Relaxed structures: P6/mmm TaB2(10-12) on P42/mnm ZnF2(100)

3 cells of TaB2(10-12) on 4 of ZnF2(100), with [10-1-1] along [001]; the film is strained by +1.3% and −0.3% in the plane and −0.2% along its normal. The learned potential PET-MAD placed the film on the substrate, for up to three pairs of terminations. DFT then relaxed up to 6 Å on each side of the interface, with the rest of the substrate held and the rest of the film rigid, and the same atoms of each slab alone.

The strained slab of P6/mmm TaB2(10-12) alone (48 B and 24 Ta atoms), relaxed in r2SCAN+rVV10:
72
Lattice="6.264 0 0 0 9.3659 0 0 0 24" pbc="T T F"
Ta 1.023 1.037 6.863
Ta 1.023 4.159 6.863
Ta 1.023 7.281 6.863
B 2.735 2.598 7.021
B 2.735 5.72 7.02
B 2.735 8.842 7.021
B 3.334 1.037 7.141
B 3.334 4.159 7.141
B 3.334 7.281 7.141
Ta 4.869 2.598 8.095
Ta 4.869 5.72 8.095
Ta 4.869 8.842 8.095
B 0.962 2.598 8.551
B 0.962 5.72 8.551
B 0.962 8.842 8.551
B 0.192 1.037 8.998
B 0.192 4.159 8.998
B 0.192 7.281 8.998
Ta 2.557 1.037 9.471
Ta 2.557 4.159 9.471
Ta 2.557 7.281 9.471
B 4.921 1.037 9.912
B 4.92 4.159 9.912
B 4.921 7.281 9.912
B 4.161 2.598 10.356
B 4.161 5.72 10.356
B 4.161 8.842 10.356
Ta 0.274 2.598 10.85
Ta 0.274 5.72 10.85
Ta 0.274 8.842 10.85
B 2.651 2.598 11.305
B 2.651 5.72 11.305
B 2.651 8.842 11.305
B 1.904 1.037 11.788
B 1.904 4.159 11.788
B 1.904 7.281 11.788
Ta 4.269 1.037 12.253
Ta 4.269 4.159 12.253
Ta 4.269 7.281 12.253
B 0.385 1.037 12.703
B 0.385 4.159 12.703
B 0.385 7.281 12.703
B 5.887 2.598 13.16
B 5.887 5.72 13.16
B 5.887 8.842 13.16
Ta 1.98 2.598 13.658
Ta 1.98 5.72 13.658
Ta 1.98 8.842 13.658
B 4.351 2.598 14.091
B 4.351 5.72 14.091
B 4.351 8.842 14.091
B 3.562 1.037 14.555
B 3.562 4.159 14.555
B 3.562 7.281 14.555
Ta 5.978 1.036 14.977
Ta 5.978 4.158 14.977
Ta 5.978 7.28 14.977
B 2.049 1.037 15.656
B 2.049 4.159 15.656
B 2.049 7.281 15.656
B 1.309 2.597 16.114
B 1.309 5.719 16.114
B 1.309 8.841 16.114
Ta 3.75 2.597 16.334
Ta 3.75 5.719 16.334
Ta 3.75 8.841 16.334
B 6.008 2.597 16.908
B 6.008 5.719 16.908
B 6.008 8.841 16.908
B 5.22 1.035 17.159
B 5.22 4.157 17.159
B 5.22 7.279 17.159

The interface (48 B, 64 F, 24 Ta and 32 Zn atoms), relaxed in r2SCAN+rVV10:
168
Lattice="6.264 0 0 0 9.3659 0 0 0 43.2" pbc="T T F"
F 3.129 1.724 6.631
F 6.261 1.724 6.631
F 3.129 6.408 6.631
F 6.261 6.408 6.631
Zn 1.564 2.306 7.604
Zn 4.696 2.306 7.604
Zn 1.564 6.989 7.604
Zn 4.696 6.989 7.604
F 3.131 3.37 8.481
F 6.263 3.37 8.481
F 3.131 8.053 8.481
F 6.263 8.053 8.481
F 1.568 0.973 9.094
F 4.699 0.973 9.094
F 1.568 5.656 9.094
F 4.699 5.656 9.094
Zn 0.001 0.006 9.979
Zn 3.133 0.006 9.979
Zn 0.001 4.689 9.979
Zn 3.133 4.689 9.979
F 1.568 3.748 10.882
F 4.7 3.748 10.882
F 1.568 8.43 10.882
F 4.7 8.43 10.882
F 0 1.41 11.417
F 3.132 1.41 11.417
F 0 6.093 11.417
F 3.132 6.093 11.417
Zn 1.566 2.341 12.324
Zn 4.698 2.341 12.324
Zn 1.566 7.024 12.324
Zn 4.698 7.024 12.324
F 0 3.265 13.247
F 3.132 3.265 13.247
F 0 7.948 13.247
F 3.132 7.948 13.247
F 1.566 0.923 13.742
F 4.698 0.923 13.742
F 1.566 5.606 13.742
F 4.698 5.606 13.742
Zn 0 0 14.665
Zn 3.132 0 14.665
Zn 0 4.683 14.665
Zn 3.132 4.683 14.665
F 1.566 3.76 15.589
F 4.698 3.76 15.589
F 1.566 8.443 15.589
F 4.698 8.443 15.589
F 0 1.418 16.083
F 3.132 1.418 16.083
F 0 6.101 16.083
F 3.132 6.101 16.083
Zn 1.566 2.341 17.007
Zn 4.698 2.341 17.007
Zn 1.566 7.024 17.007
Zn 4.698 7.024 17.007
F 0 3.265 17.93
F 3.132 3.265 17.93
F 0 7.948 17.93
F 3.132 7.948 17.93
F 1.566 0.923 18.425
F 4.698 0.923 18.425
F 1.566 5.606 18.425
F 4.698 5.606 18.425
Zn 0 0 19.348
Zn 3.132 0 19.348
Zn 0 4.683 19.348
Zn 3.132 4.683 19.348
F 1.57 3.654 20.063
F 4.695 8.417 20.244
F 4.706 3.75 20.281
F 1.552 8.438 20.277
F 0.004 6.121 20.728
F 6.14 1.437 20.764
F 3.131 6.076 20.785
F 3.109 1.135 21.084
Zn 1.5 2.304 21.507
Zn 1.539 6.98 21.687
Zn 4.726 7.035 21.655
Zn 4.809 2.603 21.983
F 2.993 3.361 22.283
F 0.243 3.511 22.41
F 3.116 7.921 22.576
F 0.02 7.972 22.661
F 1.239 0.982 23.135
F 1.519 5.579 23.082
F 4.779 5.755 23.135
Zn 3.04 0.374 23.196
F 4.869 0.879 23.169
Zn 3.191 4.73 23.828
F 4.708 3.397 24.015
Zn 6.243 4.662 24.142
Zn 6.202 9.16 24.302
F 2.436 3.309 24.968
F 2.836 0.125 25.089
F 2.878 6.289 25.088
B 0.434 8.003 26.131
B 0.442 1.756 26.244
B 0.418 4.884 26.17
B 5.983 0.214 26.447
B 5.979 3.305 26.486
B 5.984 6.447 26.469
Ta 2.058 6.441 26.93
Ta 2.062 0.207 26.988
Ta 2.026 3.3 26.955
B 4.483 0.207 27.396
B 4.465 3.318 27.36
B 4.479 6.448 27.381
B 3.717 1.76 27.768
B 3.712 4.88 27.764
B 3.721 8.008 27.762
Ta 6.064 4.886 28.396
Ta 6.069 8.017 28.394
Ta 6.067 1.763 28.46
B 2.178 1.764 28.786
B 2.171 4.886 28.759
B 2.174 8.001 28.767
B 1.401 0.202 29.277
B 1.402 3.325 29.276
B 1.4 6.447 29.259
Ta 3.76 0.199 29.769
Ta 3.765 3.327 29.758
Ta 3.769 6.447 29.758
B 6.144 0.197 30.247
B 6.144 3.329 30.24
B 6.146 6.447 30.229
B 5.368 1.762 30.703
B 5.366 4.888 30.693
B 5.366 8.005 30.692
Ta 1.485 1.764 31.145
Ta 1.484 4.89 31.131
Ta 1.483 8.002 31.135
B 3.853 1.763 31.621
B 3.853 4.885 31.621
B 3.853 8.007 31.621
B 3.102 0.202 32.084
B 3.102 3.324 32.084
B 3.102 6.446 32.084
Ta 5.475 0.202 32.566
Ta 5.475 3.324 32.566
Ta 5.475 6.446 32.566
B 1.589 0.202 33.017
B 1.589 3.324 33.017
B 1.589 6.446 33.017
B 0.82 1.764 33.472
B 0.82 4.886 33.472
B 0.82 8.008 33.472
Ta 3.188 1.762 33.926
Ta 3.188 4.884 33.926
Ta 3.188 8.006 33.926
B 5.554 1.763 34.41
B 5.554 4.885 34.41
B 5.554 8.007 34.41
B 4.772 0.202 34.863
B 4.772 3.324 34.863
B 4.772 6.446 34.863
Ta 0.916 0.203 35.296
Ta 0.916 3.325 35.296
Ta 0.916 6.447 35.296
B 3.177 0.201 36.078
B 3.177 3.323 36.078
B 3.177 6.444 36.078
B 2.496 1.761 36.22
B 2.496 4.883 36.22
B 2.496 8.005 36.22
Ta 4.829 1.764 36.564
Ta 4.829 4.886 36.564
Ta 4.829 8.008 36.564

The strained slab of P6/mmm TaB2(10-12) alone (48 B and 24 Ta atoms), relaxed in r2SCAN+rVV10:
72
Lattice="6.264 0 0 0 9.3659 0 0 0 24" pbc="T T F"
B 0.496 1.759 6.794
B 0.496 4.881 6.794
B 0.496 8.003 6.794
B 5.98 0.198 7.052
B 5.98 3.32 7.052
B 5.98 6.442 7.052
Ta 1.992 0.198 7.641
Ta 1.992 3.32 7.641
Ta 1.992 6.442 7.641
B 4.429 0.198 7.887
B 4.429 3.32 7.887
B 4.429 6.442 7.887
B 3.687 1.759 8.347
B 3.687 4.881 8.347
B 3.687 8.003 8.347
Ta 6.016 1.759 9.001
Ta 6.016 4.881 9.001
Ta 6.016 8.003 9.001
B 2.167 1.759 9.397
B 2.167 4.881 9.397
B 2.167 8.003 9.397
B 1.376 0.198 9.858
B 1.376 3.32 9.858
B 1.376 6.442 9.858
Ta 3.744 0.198 10.363
Ta 3.744 3.32 10.363
Ta 3.744 6.442 10.363
B 6.133 0.198 10.833
B 6.133 3.32 10.833
B 6.133 6.442 10.833
B 5.359 1.759 11.29
B 5.359 4.881 11.29
B 5.359 8.003 11.29
Ta 1.472 1.759 11.734
Ta 1.472 4.881 11.734
Ta 1.472 8.003 11.734
B 3.846 1.759 12.218
B 3.846 4.881 12.218
B 3.846 8.003 12.218
B 3.095 0.198 12.681
B 3.095 3.32 12.681
B 3.095 6.441 12.681
Ta 5.468 0.198 13.162
Ta 5.468 3.32 13.162
Ta 5.468 6.442 13.162
B 1.582 0.198 13.613
B 1.582 3.32 13.613
B 1.582 6.442 13.613
B 0.813 1.76 14.069
B 0.813 4.881 14.069
B 0.813 8.003 14.069
Ta 3.181 1.758 14.523
Ta 3.181 4.88 14.523
Ta 3.181 8.002 14.523
B 5.547 1.759 15.007
B 5.547 4.881 15.007
B 5.547 8.003 15.007
B 4.765 0.198 15.46
B 4.765 3.32 15.46
B 4.765 6.442 15.46
Ta 0.909 0.199 15.893
Ta 0.909 3.321 15.893
Ta 0.909 6.443 15.893
B 3.17 0.197 16.674
B 3.17 3.319 16.674
B 3.17 6.44 16.674
B 2.489 1.757 16.817
B 2.489 4.879 16.817
B 2.489 8.001 16.817
Ta 4.822 1.759 17.161
Ta 4.822 4.881 17.161
Ta 4.822 8.003 17.161
